Relaxed structures from a DFT study of Mo((CH3)3CN)2(N(CH3)2)2 adsorbed on Mo(110) precovered with 3.4 N(CH3)2 per nm²

They can include metastable forms and reference structures, such as a clean host or a free molecule. Learned potentials proposed many of the starting structures, and made any amorphous part.

A slab (C24H66Mo101N10), relaxed in rev-vdW-DF2 with the first 50 atoms held:
201
Lattice="13.6343 0 0 -4.5448 12.8545 0 0 0 30" pbc="T T F"
Mo 0 0 6
Mo 2.727 0 6
Mo 5.454 0 6
Mo 8.181 0 6
Mo 10.907 0 6
Mo -0.909 2.571 6
Mo 1.818 2.571 6
Mo 4.545 2.571 6
Mo 7.272 2.571 6
Mo 9.998 2.571 6
Mo -1.818 5.142 6
Mo 0.909 5.142 6
Mo 3.636 5.142 6
Mo 6.363 5.142 6
Mo 9.089 5.142 6
Mo -2.727 7.713 6
Mo 0 7.713 6
Mo 2.727 7.713 6
Mo 5.454 7.713 6
Mo 8.181 7.713 6
Mo -3.636 10.284 6
Mo -0.909 10.284 6
Mo 1.818 10.284 6
Mo 4.545 10.284 6
Mo 7.272 10.284 6
Mo 0.909 1.286 8.226
Mo 3.636 1.286 8.226
Mo 6.363 1.286 8.226
Mo 9.089 1.286 8.226
Mo 11.816 1.286 8.226
Mo 0 3.856 8.226
Mo 2.727 3.856 8.226
Mo 5.454 3.856 8.226
Mo 8.181 3.856 8.226
Mo 10.907 3.856 8.226
Mo -0.909 6.427 8.226
Mo 1.818 6.427 8.226
Mo 4.545 6.427 8.226
Mo 7.272 6.427 8.226
Mo 9.999 6.427 8.226
Mo -1.818 8.998 8.226
Mo 0.909 8.998 8.226
Mo 3.636 8.998 8.226
Mo 6.363 8.998 8.226
Mo 9.089 8.998 8.226
Mo -2.727 11.569 8.226
Mo 0 11.569 8.226
Mo 2.727 11.569 8.226
Mo 5.454 11.569 8.226
Mo 8.181 11.569 8.226
Mo 2.719 0.022 10.44
Mo -0.901 2.558 10.419
Mo 1.837 2.576 10.426
Mo 9.989 2.573 10.428
Mo 6.374 5.121 10.439
Mo 9.072 5.149 10.443
Mo -1.824 5.163 10.447
Mo -3.627 10.281 10.448
Mo 1.8 10.264 10.42
Mo 0.916 12.832 10.449
Mo 10.89 0.013 10.45
Mo 7.291 2.545 10.469
Mo 4.583 2.555 10.484
Mo 0.913 5.142 10.462
Mo 3.61 5.153 10.462
Mo -2.706 7.708 10.464
Mo 0.021 7.706 10.489
Mo 2.705 7.725 10.451
Mo 5.466 7.719 10.457
Mo 8.177 7.707 10.461
Mo -0.932 10.297 10.483
Mo 4.538 10.29 10.464
Mo 7.222 10.309 10.477
Mo -4.531 12.84 10.45
Mo 3.626 12.844 10.465
Mo 10.931 3.842 12.444
Mo 0.012 3.825 12.502
Mo 4.553 6.411 12.502
Mo 3.647 9.022 12.532
Mo 9.111 9.008 12.501
Mo 8.109 11.557 12.539
Mo 11.825 1.233 12.57
Mo 0.891 1.29 12.58
Mo 3.667 1.287 12.553
Mo 9.126 1.262 12.605
Mo 5.45 3.854 12.576
Mo 8.133 3.881 12.605
Mo 7.329 6.425 12.634
Mo 0.063 11.606 12.553
Mo 2.735 11.632 12.644
Mo 2.749 3.877 12.651
Mo -0.986 6.412 12.672
Mo 10.03 6.443 12.687
Mo 6.337 8.933 12.743
Mo 0.884 9.003 12.657
Mo -1.802 9.077 12.661
Mo 1.812 6.422 12.829
Mo -2.757 11.647 12.765
Mo 6.388 1.284 13.157
Mo 5.371 11.496 13.163
H 9.45 3.736 14.303
N 1.438 0.388 14.434
N 6.721 7.452 14.449
N 1.605 7.952 14.436
N -2.579 10.207 14.396
H -0.096 4.472 14.459
N 2.034 4.832 14.476
N 11.314 6.202 14.52
H 4.638 6.916 14.53
H 8.932 9.73 14.453
H 3.564 0.759 14.615
H 11.455 2.14 14.596
H 3.641 8.798 14.572
N 9.374 1.632 14.749
H 7.816 3.038 14.733
H 11.443 4.071 14.673
H 13.065 0.029 14.932
C 8.893 2.986 14.949
H -0.198 7.069 15.033
H 8.734 7.733 14.98
H -0.777 11.036 14.96
Mo 3.476 12.767 14.963
C 2.586 0.928 15.139
N 6.581 1.377 15.125
C 0.811 4.356 15.109
C 5.588 6.821 15.113
H -2.315 8.214 15.105
C 9.802 10.008 15.1
N 5.213 11.658 15.116
C 10.744 1.549 15.249
H 5.513 3.723 15.226
H 3.998 5.112 15.173
C 2.742 8.495 15.17
H 11.067 0.509 15.281
C 11.298 4.971 15.3
H 5.808 5.77 15.327
H 1.005 10.493 15.263
H 0.662 12.228 15.281
C 0.334 0.454 15.392
H 2.462 2.004 15.354
C 7.798 7.415 15.443
H 7.34 10.14 15.435
C -1.641 10.585 15.439
H 0.899 3.314 15.463
C 0.635 7.619 15.479
C 3.008 4.904 15.569
C -2.436 7.231 15.557
H 9.496 10.95 15.562
H 0.102 1.5 15.677
H 2.457 9.402 15.719
H 7.945 6.381 15.817
H 10.356 4.883 15.868
H 3.138 7.761 15.895
H 9.876 9.26 15.908
C 1.054 11.399 15.897
H 9.059 3.367 15.973
H -1.518 4.954 16.046
H 0.546 4.978 15.985
H 0.25 8.526 15.98
H 5.332 9.155 15.957
H -1.315 9.72 16.048
H 2.74 0.412 16.106
H 3.056 3.942 16.114
H 6.996 4.161 16.124
H 10.23 7.156 16.082
H 5.334 7.309 16.075
H -2.096 11.315 16.133
H 7.815 11.72 16.118
C 6.06 3.592 16.178
H 10.845 2.008 16.255
H 2.73 5.679 16.311
H 1.103 6.994 16.264
H -1.665 7.099 16.34
H 7.572 8.057 16.317
C 7.225 10.821 16.286
N 2.397 11.68 16.336
H -3.964 12.772 16.334
C 6.268 2.089 16.41
C 5.761 11.176 16.411
H 4.106 1.961 16.46
H 3.989 9.94 16.795
C 5.07 9.855 16.757
H 0.37 11.252 16.756
C 4.956 1.593 17.037
H 5.456 4.026 16.99
H 4.911 0.503 17.11
H 8.37 1.998 17.122
H 7.595 10.337 17.206
H 11.039 0.072 17.501
C 7.348 1.889 17.498
C 5.645 12.231 17.535
H 4.731 12.831 17.463
H 5.442 9.462 17.718
C 2.493 11.318 17.742
H 2.273 10.241 17.905
H 7.258 0.901 17.962
H 4.87 2.009 18.054
H 3.472 11.521 18.178
H 7.199 2.64 18.291
H 1.736 11.873 18.337
H 5.666 11.741 18.521

A slab (C24H66Mo101N10), relaxed in rev-vdW-DF2 with the first 50 atoms held:
201
Lattice="13.6343 0 0 -4.5448 12.8545 0 0 0 30" pbc="T T F"
Mo 0 0 6
Mo 2.727 0 6
Mo 5.454 0 6
Mo 8.181 0 6
Mo 10.907 0 6
Mo -0.909 2.571 6
Mo 1.818 2.571 6
Mo 4.545 2.571 6
Mo 7.272 2.571 6
Mo 9.998 2.571 6
Mo -1.818 5.142 6
Mo 0.909 5.142 6
Mo 3.636 5.142 6
Mo 6.363 5.142 6
Mo 9.089 5.142 6
Mo -2.727 7.713 6
Mo 0 7.713 6
Mo 2.727 7.713 6
Mo 5.454 7.713 6
Mo 8.181 7.713 6
Mo -3.636 10.284 6
Mo -0.909 10.284 6
Mo 1.818 10.284 6
Mo 4.545 10.284 6
Mo 7.272 10.284 6
Mo 0.909 1.286 8.226
Mo 3.636 1.286 8.226
Mo 6.363 1.286 8.226
Mo 9.089 1.286 8.226
Mo 11.816 1.286 8.226
Mo 0 3.856 8.226
Mo 2.727 3.856 8.226
Mo 5.454 3.856 8.226
Mo 8.181 3.856 8.226
Mo 10.907 3.856 8.226
Mo -0.909 6.427 8.226
Mo 1.818 6.427 8.226
Mo 4.545 6.427 8.226
Mo 7.272 6.427 8.226
Mo 9.999 6.427 8.226
Mo -1.818 8.998 8.226
Mo 0.909 8.998 8.226
Mo 3.636 8.998 8.226
Mo 6.363 8.998 8.226
Mo 9.089 8.998 8.226
Mo -2.727 11.569 8.226
Mo 0 11.569 8.226
Mo 2.727 11.569 8.226
Mo 5.454 11.569 8.226
Mo 8.181 11.569 8.226
Mo 8.194 0.028 10.405
Mo -0.907 2.567 10.434
Mo 1.848 2.557 10.413
Mo 4.532 2.561 10.428
Mo 0.924 5.144 10.44
Mo 6.368 5.139 10.435
Mo 11.797 5.146 10.443
Mo 3.635 5.157 10.449
Mo -3.609 10.272 10.448
Mo 4.526 10.295 10.436
Mo 7.294 10.254 10.439
Mo 0.001 0.016 10.451
Mo 10.905 0.021 10.451
Mo 7.265 2.577 10.461
Mo 10.007 2.568 10.483
Mo 9.107 5.128 10.468
Mo 0.007 7.71 10.467
Mo 2.682 7.742 10.477
Mo 5.422 7.741 10.459
Mo 8.198 7.714 10.472
Mo 10.878 7.736 10.48
Mo -0.876 10.257 10.495
Mo 1.795 10.288 10.484
Mo -1.786 12.831 10.484
Mo 0.918 12.849 10.456
Mo 6.378 1.24 12.522
Mo -0.009 3.829 12.477
Mo -0.904 6.421 12.507
Mo 7.265 6.427 12.515
Mo 4.561 6.46 12.517
Mo 8.234 11.508 12.469
Mo 5.458 11.576 12.498
Mo 0.864 1.259 12.603
Mo 3.587 1.298 12.618
Mo 9.095 1.302 12.631
Mo 2.79 3.85 12.584
Mo 5.437 3.891 12.641
Mo -1.818 9.023 12.619
Mo 6.363 9.004 12.567
Mo -2.684 11.543 12.58
Mo 2.748 11.572 12.616
Mo 8.069 3.81 12.673
Mo 10.934 3.89 12.652
Mo 1.784 6.325 12.693
Mo 9.966 6.382 12.678
Mo 11.828 1.296 12.794
Mo 3.611 9.093 12.75
Mo 0.928 8.92 12.866
Mo 9.085 8.91 12.901
Mo 0.124 11.608 13.015
N 10.329 1.005 14.39
N 2.183 4.829 14.409
N 10.567 5.156 14.425
H 6.282 11.775 14.36
N 13.291 0.946 14.453
N 6.577 3.812 14.497
H 0.137 4.158 14.524
H 8.277 11.653 14.511
H 2.689 0.766 14.642
H -1.065 5.881 14.644
H -3.593 12.103 14.637
H 6.725 1.676 14.738
H -1.53 8.01 14.749
H 4.308 1.598 14.807
H 5.932 9.018 14.79
H 8.67 4.396 14.94
H 4.17 5.224 14.911
N 8.805 8.784 14.927
N 0.969 8.979 14.884
N 3.799 9.071 14.915
C 9.007 12.442 14.873
H 6.219 5.848 14.964
H 7.538 7.114 15.046
Mo 1.941 10.64 14.966
N 0.31 11.86 15.01
C 5.744 12.544 14.993
C 1.114 4.102 15.066
H 4.468 7.094 15.064
H 2.682 7.288 15.059
H 10.648 2.92 15.158
H 1.405 3.054 15.2
C -1.935 5.545 15.242
H 4.72 12.219 15.215
C 3.513 1.044 15.346
C 6.562 2.612 15.319
H -1.44 9.702 15.326
C 10.103 2.012 15.43
C 3.277 4.808 15.376
C 9.508 4.924 15.406
H 0.599 6.462 15.38
C 3.618 7.723 15.413
C 5.104 9.467 15.408
H 5.218 10.541 15.436
H 9.041 2.26 15.534
H -0.858 2.737 15.477
C 6.41 4.894 15.478
H -3.559 10.358 15.466
C -1.288 8.658 15.619
H -2.185 11.418 15.618
C -0.506 1.726 15.69
H 3.508 3.773 15.689
C 7.991 7.867 15.694
H 9.166 5.874 15.821
H 5.611 2.533 15.87
H -1.572 4.702 15.866
H -2.216 6.36 15.928
C 9.338 9.7 15.913
H 6.345 12.484 15.928
C 0.171 8.474 16.026
H 8.917 12.328 15.97
C -0.477 12.633 16.012
H 3.072 1.733 16.085
H 7.361 2.647 16.087
H 0.864 4.519 16.064
H 5.56 4.687 16.149
H 7.289 4.997 16.136
H 7.638 0.598 16.196
H 7.192 8.399 16.241
H 12.384 1.242 16.343
H 0.435 1.773 16.27
H 9.872 4.322 16.262
H 3.028 5.381 16.293
C 0.515 7.016 16.321
H 10.452 1.665 16.42
H -1.981 8.403 16.432
H 5.283 9.076 16.429
H 8.522 10.292 16.379
H 8.595 7.374 16.481
H 3.647 7.681 16.528
C -1.696 11.845 16.497
N 2.962 11.395 16.594
H 9.824 9.151 16.744
H 1.476 6.946 16.846
H -0.249 6.557 16.966
H -2.404 12.52 17.006
C 3.32 12.739 16.991
H 5.615 0.931 17.055
H 0.425 10.314 17.218
H -1.44 11.035 17.189
H 4.402 12.807 17.222
C 4.839 0.196 17.271
C 0.417 9.229 17.347
H 3.267 9.457 17.402
C 3.385 10.512 17.666
H 1.368 8.925 17.797
H 0.763 12.185 17.758
H 7.344 0.2 17.917
H 4.45 10.685 17.93
H 4.134 0.651 17.984
H -0.38 8.967 18.062
H 2.797 10.698 18.591

A slab (C24H66Mo101N10), relaxed in rev-vdW-DF2 with the first 50 atoms held:
201
Lattice="13.6343 0 0 -4.5448 12.8545 0 0 0 30" pbc="T T F"
Mo 0 0 6
Mo 2.727 0 6
Mo 5.454 0 6
Mo 8.181 0 6
Mo 10.907 0 6
Mo -0.909 2.571 6
Mo 1.818 2.571 6
Mo 4.545 2.571 6
Mo 7.272 2.571 6
Mo 9.998 2.571 6
Mo -1.818 5.142 6
Mo 0.909 5.142 6
Mo 3.636 5.142 6
Mo 6.363 5.142 6
Mo 9.089 5.142 6
Mo -2.727 7.713 6
Mo 0 7.713 6
Mo 2.727 7.713 6
Mo 5.454 7.713 6
Mo 8.181 7.713 6
Mo -3.636 10.284 6
Mo -0.909 10.284 6
Mo 1.818 10.284 6
Mo 4.545 10.284 6
Mo 7.272 10.284 6
Mo 0.909 1.286 8.226
Mo 3.636 1.286 8.226
Mo 6.363 1.286 8.226
Mo 9.089 1.286 8.226
Mo 11.816 1.286 8.226
Mo 0 3.856 8.226
Mo 2.727 3.856 8.226
Mo 5.454 3.856 8.226
Mo 8.181 3.856 8.226
Mo 10.907 3.856 8.226
Mo -0.909 6.427 8.226
Mo 1.818 6.427 8.226
Mo 4.545 6.427 8.226
Mo 7.272 6.427 8.226
Mo 9.999 6.427 8.226
Mo -1.818 8.998 8.226
Mo 0.909 8.998 8.226
Mo 3.636 8.998 8.226
Mo 6.363 8.998 8.226
Mo 9.089 8.998 8.226
Mo -2.727 11.569 8.226
Mo 0 11.569 8.226
Mo 2.727 11.569 8.226
Mo 5.454 11.569 8.226
Mo 8.181 11.569 8.226
Mo 8.195 0.027 10.408
Mo 1.823 2.577 10.445
Mo 7.29 2.562 10.443
Mo -1.811 5.127 10.449
Mo 3.628 5.158 10.435
Mo -0.008 7.705 10.447
Mo 4.531 10.3 10.43
Mo 7.301 10.252 10.438
Mo 0.909 12.841 10.44
Mo 9.089 12.842 10.439
Mo 4.516 2.587 10.451
Mo 9.98 2.575 10.479
Mo 12.707 2.577 10.47
Mo 0.938 5.115 10.473
Mo 6.387 5.135 10.462
Mo 9.087 5.152 10.458
Mo 2.684 7.73 10.464
Mo 5.438 7.72 10.454
Mo 8.177 7.722 10.462
Mo 10.883 7.743 10.459
Mo -0.878 10.249 10.489
Mo -3.623 10.28 10.452
Mo 1.784 10.291 10.469
Mo -1.774 12.831 10.475
Mo 6.362 12.852 10.457
Mo 0.913 1.286 12.509
Mo 6.352 1.272 12.501
Mo 5.394 3.895 12.508
Mo -0.916 6.43 12.5
Mo 9.985 6.453 12.519
Mo 6.391 8.997 12.546
Mo 5.402 11.574 12.516
Mo 3.625 1.289 12.586
Mo 10.97 3.851 12.643
Mo 1.815 6.404 12.568
Mo 4.565 6.464 12.551
Mo -1.815 9.036 12.596
Mo -2.66 11.558 12.56
Mo 2.741 11.554 12.601
Mo 8.244 11.579 12.593
Mo 11.783 1.183 12.656
Mo 9.085 1.298 12.668
Mo -0.034 3.776 12.685
Mo 7.236 6.387 12.658
Mo 3.6 9.061 12.662
Mo 2.716 3.895 12.844
Mo 8.196 3.861 12.761
Mo 0.897 8.929 12.847
Mo 9.021 9.029 12.881
Mo 0.12 11.602 13.037
H 6.125 2.356 14.283
N 8.258 2.329 14.413
N 7.984 5.378 14.436
H 10.112 5.445 14.357
N 8.026 12.798 14.391
N 12.225 3.888 14.495
H 0.641 1.258 14.598
H 6.047 9.315 14.624
H -1.074 5.995 14.673
H 2.957 0.838 14.825
H 4.894 7.185 14.847
H -1.39 7.845 14.8
N 3.921 9.063 14.78
H 5.034 10.828 14.793
C 6.96 1.916 14.928
N 2.749 4.043 14.874
N 1.021 8.897 14.856
N 8.823 9.068 14.929
Mo 2.021 10.543 14.93
H -3.559 12.361 14.903
C 0.219 0.291 15.001
H 6.817 0.825 15.015
H 4.582 1.588 15.015
C 9.258 5.828 14.997
N 0.42 11.785 15.026
H 6.061 12.431 15
H 11.819 1.894 15.067
H 0.796 3.397 15.082
H 4.533 5.091 15.096
H 9.357 6.915 15.117
H 3.112 7.157 15.107
C 5.13 9.776 15.096
H -3.185 10.347 15.105
H 9.922 3.328 15.164
H 6.269 4.416 15.163
C -1.285 5.101 15.287
C 4.023 7.723 15.319
H 7.207 7.769 15.325
H 1.01 6.31 15.392
C 7.073 12.385 15.424
H 8.54 0.108 15.54
C 3.794 1.029 15.534
C 9.183 2.607 15.514
C 12.154 2.832 15.515
C 7.031 5.112 15.518
C 1.665 3.596 15.715
C 3.815 4.543 15.713
H -1.458 9.354 15.728
C 9.679 9.905 15.742
C -1.14 8.309 15.774
H 7.263 11.363 15.793
H -2.062 11.493 15.791
H 9.719 1.713 15.864
H 6.731 2.363 15.912
H 11.446 5.319 15.885
H 6.514 6.018 15.881
C 7.902 8.43 15.855
H -0.518 2.67 16.024
H -0.461 4.99 15.997
H 9.461 5.35 15.972
C 0.365 8.297 16.042
H 0.119 0.508 16.084
C -0.24 12.564 16.106
H 4.35 3.722 16.235
H 5.373 9.755 16.178
H 11.644 0.213 16.297
H 3.408 1.665 16.339
H 1.9 2.677 16.283
H 11.446 3.112 16.315
C 0.953 6.914 16.311
H 9.115 10.711 16.254
H 8.651 3.029 16.387
H 7.539 4.662 16.391
H 4.223 7.709 16.416
H 7.324 9.187 16.418
H 1.407 4.366 16.467
H 3.425 5.219 16.502
H 10.169 9.312 16.539
N 3.165 11.285 16.457
C 3.891 12.524 16.54
H -1.709 7.792 16.565
H 8.447 7.845 16.625
C -1.473 11.828 16.645
H 1.963 7.018 16.722
H 4.91 12.349 16.941
H 6.021 0.711 17.049
H 0.349 6.393 17.069
H 7.969 0.416 17.217
H 0.59 10.166 17.19
C 5.2 0.038 17.314
H -1.22 10.962 17.266
H -2.087 12.513 17.253
C 0.571 9.085 17.358
H 3.266 9.411 17.427
C 3.434 10.476 17.628
H 1.086 11.992 17.767
H 1.494 8.792 17.866
H -0.261 8.863 18.046
H 4.486 10.596 17.959
H 4.586 0.543 18.078
H 2.799 10.758 18.495

A slab (C24H66Mo101N10), relaxed in rev-vdW-DF2 with the first 50 atoms held:
201
Lattice="13.6343 0 0 -4.5448 12.8545 0 0 0 30" pbc="T T F"
Mo 0 0 6
Mo 2.727 0 6
Mo 5.454 0 6
Mo 8.181 0 6
Mo 10.907 0 6
Mo -0.909 2.571 6
Mo 1.818 2.571 6
Mo 4.545 2.571 6
Mo 7.272 2.571 6
Mo 9.998 2.571 6
Mo -1.818 5.142 6
Mo 0.909 5.142 6
Mo 3.636 5.142 6
Mo 6.363 5.142 6
Mo 9.089 5.142 6
Mo -2.727 7.713 6
Mo 0 7.713 6
Mo 2.727 7.713 6
Mo 5.454 7.713 6
Mo 8.181 7.713 6
Mo -3.636 10.284 6
Mo -0.909 10.284 6
Mo 1.818 10.284 6
Mo 4.545 10.284 6
Mo 7.272 10.284 6
Mo 0.909 1.286 8.226
Mo 3.636 1.286 8.226
Mo 6.363 1.286 8.226
Mo 9.089 1.286 8.226
Mo 11.816 1.286 8.226
Mo 0 3.856 8.226
Mo 2.727 3.856 8.226
Mo 5.454 3.856 8.226
Mo 8.181 3.856 8.226
Mo 10.907 3.856 8.226
Mo -0.909 6.427 8.226
Mo 1.818 6.427 8.226
Mo 4.545 6.427 8.226
Mo 7.272 6.427 8.226
Mo 9.999 6.427 8.226
Mo -1.818 8.998 8.226
Mo 0.909 8.998 8.226
Mo 3.636 8.998 8.226
Mo 6.363 8.998 8.226
Mo 9.089 8.998 8.226
Mo -2.727 11.569 8.226
Mo 0 11.569 8.226
Mo 2.727 11.569 8.226
Mo 5.454 11.569 8.226
Mo 8.181 11.569 8.226
Mo 13.618 0.006 10.446
Mo 1.824 2.558 10.429
Mo 7.268 2.582 10.433
Mo 6.359 5.147 10.432
Mo 5.467 7.701 10.447
Mo -0.91 10.277 10.444
Mo 1.821 10.282 10.449
Mo 9.995 10.279 10.44
Mo 6.363 12.85 10.433
Mo -1.825 12.853 10.444
Mo 8.179 0.005 10.474
Mo 4.544 2.574 10.462
Mo 10.01 2.569 10.469
Mo 12.716 2.583 10.456
Mo 0.919 5.143 10.476
Mo 3.625 5.145 10.466
Mo 9.088 5.149 10.467
Mo 11.785 5.171 10.483
Mo -2.701 7.693 10.469
Mo 0.02 7.705 10.466
Mo 2.721 7.712 10.456
Mo 8.192 7.689 10.479
Mo 4.541 10.278 10.47
Mo 7.253 10.286 10.456
Mo 0.916 12.852 10.467
Mo 9.093 1.253 12.532
Mo 0.015 3.865 12.521
Mo 8.155 3.851 12.531
Mo 4.6 6.428 12.542
Mo 9.096 9.025 12.526
Mo 0.941 1.304 12.579
Mo 3.599 1.342 12.573
Mo 11.828 1.294 12.647
Mo 5.472 3.817 12.565
Mo -1.822 9.008 12.557
Mo 0.941 8.964 12.584
Mo 3.586 9.004 12.56
Mo -2.736 11.595 12.565
Mo -0.035 11.555 12.553
Mo 8.198 11.618 12.559
Mo 6.328 1.244 12.682
Mo 10.907 3.808 12.691
Mo 2.78 3.923 12.708
Mo -0.906 6.409 12.699
Mo 1.789 6.419 12.718
Mo 7.276 6.496 12.674
Mo 6.413 9.055 12.681
Mo 5.406 11.519 12.665
Mo 2.698 11.574 12.688
Mo 9.999 6.373 12.894
N 2.017 12.741 14.431
N 11.388 2.424 14.47
N 2.485 5.255 14.468
N 8.418 6.342 14.513
N -2.111 6.717 14.498
N 5.932 10.298 14.458
H -0.121 12.279 14.548
H 4.539 5.99 14.642
H -2.312 8.9 14.578
H 9.294 2.133 14.739
H 8.259 4.201 14.735
H -0.148 2.602 14.834
H 3.976 9.466 14.799
H 7.896 11.133 14.777
H 8.591 0.084 15
H 0.522 4.639 14.96
H 8.605 8.421 14.951
H 11.495 4.705 15.14
C -1.994 8.007 15.185
C 0.783 12.484 15.183
C 10.235 2.135 15.325
C 8.168 5.141 15.321
C 3.653 5.68 15.25
C 6.989 10.816 15.338
C 12.544 2.419 15.381
C 8.307 7.476 15.442
C 4.879 9.798 15.355
C 7.592 0.123 15.456
C 1.471 4.876 15.462
C 11.611 5.709 15.565
H -0.972 8.167 15.564
H 5.029 0.523 15.765
H 10.349 1.162 15.841
H 7.148 5.157 15.752
H 7.265 7.599 15.8
H 7.446 1.107 15.942
H 12.635 1.432 15.874
H 4.037 4.848 15.876
H 3.401 6.535 15.908
H 0.904 11.643 15.885
H 6.63 11.691 15.916
H 1.065 0.615 16.038
H 2.828 0.786 16.04
H -2.694 8.068 16.04
H 5.239 8.94 15.956
H -3.373 10.953 16.048
H -1.597 11.029 15.991
H 10.108 2.917 16.104
H 1.8 3.997 16.051
H -1.054 5.773 16.095
H 7.334 10.049 16.061
H 4.536 10.587 16.054
H 12.443 3.18 16.182
H 8.895 5.047 16.151
H 1.274 5.712 16.166
H 0.489 9.529 16.24
H 2.994 12.204 16.247
H 10.818 5.877 16.319
H 8.953 7.326 16.331
H 1.604 8.139 16.274
H 2.239 9.799 16.405
C 1.949 0.675 16.69
C 1.41 9.139 16.697
C -2.464 11.012 16.669
H 1.867 1.573 17.324
H -2.4 10.11 17.296
H 6.263 2.313 17.597
C -2.49 12.263 17.558
H 9 12.135 17.936
H 4.597 1.963 18.151
H -0.826 8.508 18.193
C 1.276 9.082 18.226
H 8.075 0.875 18.255
H 0.304 7.123 18.258
N -1.283 12.343 18.345
C 5.655 1.925 18.441
H 2.828 7.562 18.462
C -3.696 12.189 18.512
C 0.119 8.147 18.623
H 3.425 9.243 18.566
N 1.017 10.407 18.741
N 6.044 0.566 18.776
C 2.595 8.572 18.835
C 7.461 0.454 19.077
H 0.81 0.224 19.157
H -3.624 11.297 19.152
Mo 0.235 11.942 19.155
H 3.199 12.257 19.218
H 5.807 2.616 19.295
H 0.011 8.115 19.717
H 2.525 8.53 19.932
H 7.726 1.01 20
H 2.795 0.376 20.983
N -0.178 11.829 21.082
H 1.271 10.367 21.523
C -1.241 12.593 21.715
C 0.492 10.951 22.025
H -1.992 11.919 22.175
H 3.704 0.384 22.52
H -0.23 10.25 22.492
H 0.962 11.53 22.844
